Tetragonal Li4SrSe2F2 from first principles

This crystal was built from Na4SrTe2F2 (P4/mmm; itself a randomly generated crystal) by replacing Te by Se, then replacing Na by Li.

Structure relaxed by PBE+D3(BJ) in the program Quantum ESPRESSO. Also run on that structure: the hybrid HSE06+D3(BJ) (VASP). Relaxed separately: the machine-learned potential PET-MAD-S 1.6+D3(BJ).

Computing times, on virtual CPUs of a shared server
Method | k-points | One run
PBE+D3(BJ) (Quantum ESPRESSO) | 6×6×2 | 2.8 min on 2 CPUs
HSE06+D3(BJ) (VASP) | 3×3×1 | not given
PET-MAD-S 1.6+D3(BJ) | n/a | 1 s on 1 CPU
One run is the wall time to compute the 9-atom cell from scratch, at fixed geometry with those k-points, plus any analysis of its bands, orbitals and charges, which differs between methods.

A machine-learned potential finds that this structure, once disturbed, distorts and gains at least 224 meV per atom.

The crystal is tetragonal (P4/mmm). Its primitive cell in extended XYZ format, in Å:
9
Lattice="4.0706 0 0 0 4.0706 0 0 0 11.3368" pbc="T T T"
F 0 0 9.384
F 0 0 1.952
Li 2.035 0 1.46
Li 0 2.035 1.46
Li 2.035 0 9.877
Li 0 2.035 9.877
Sr 2.035 2.035 5.668
Se 2.035 2.035 0
Se 0 0 5.668

Sr has 4 Se at 2.88 Å; Li has 2 F at 2.09 and 2 Se at 2.50 Å.

At 0 K, PET-MAD-S 1.6+D3(BJ) finds it unstable, with imaginary vibration at the zone centre (down to 61i cm⁻¹).

Property | Method and value
Band gap (eV) | PBE+D3(BJ) gives 1.61, HSE06+D3(BJ) gives 2.46
Formation energy (eV/atom) | PBE+D3(BJ) gives −1.927, PET-MAD-S 1.6+D3(BJ) gives −2.109
Volume per atom (Å³) | PBE+D3(BJ) gives 20.87, PET-MAD-S 1.6+D3(BJ) gives 21.29
Harmonic-mean electron mass (m_e) | PBE+D3(BJ) gives 0.527
Harmonic-mean hole mass (m_e) | PBE+D3(BJ) gives 0.39

In PBE+D3(BJ) the gap is direct; the valence edge is mainly Se p.